Relaxed crystal structures

MgPdSi (F-43m), relaxed in r2SCAN:
{"group": "F-43m", "cell": {"a": 5.933}, "sites": [["Mg", "4b", 0.5, 0.5, 0.5], ["Pd", "4c", 0.25, 0.25, 0.25], ["Si", "4a", 0, 0, 0]]}
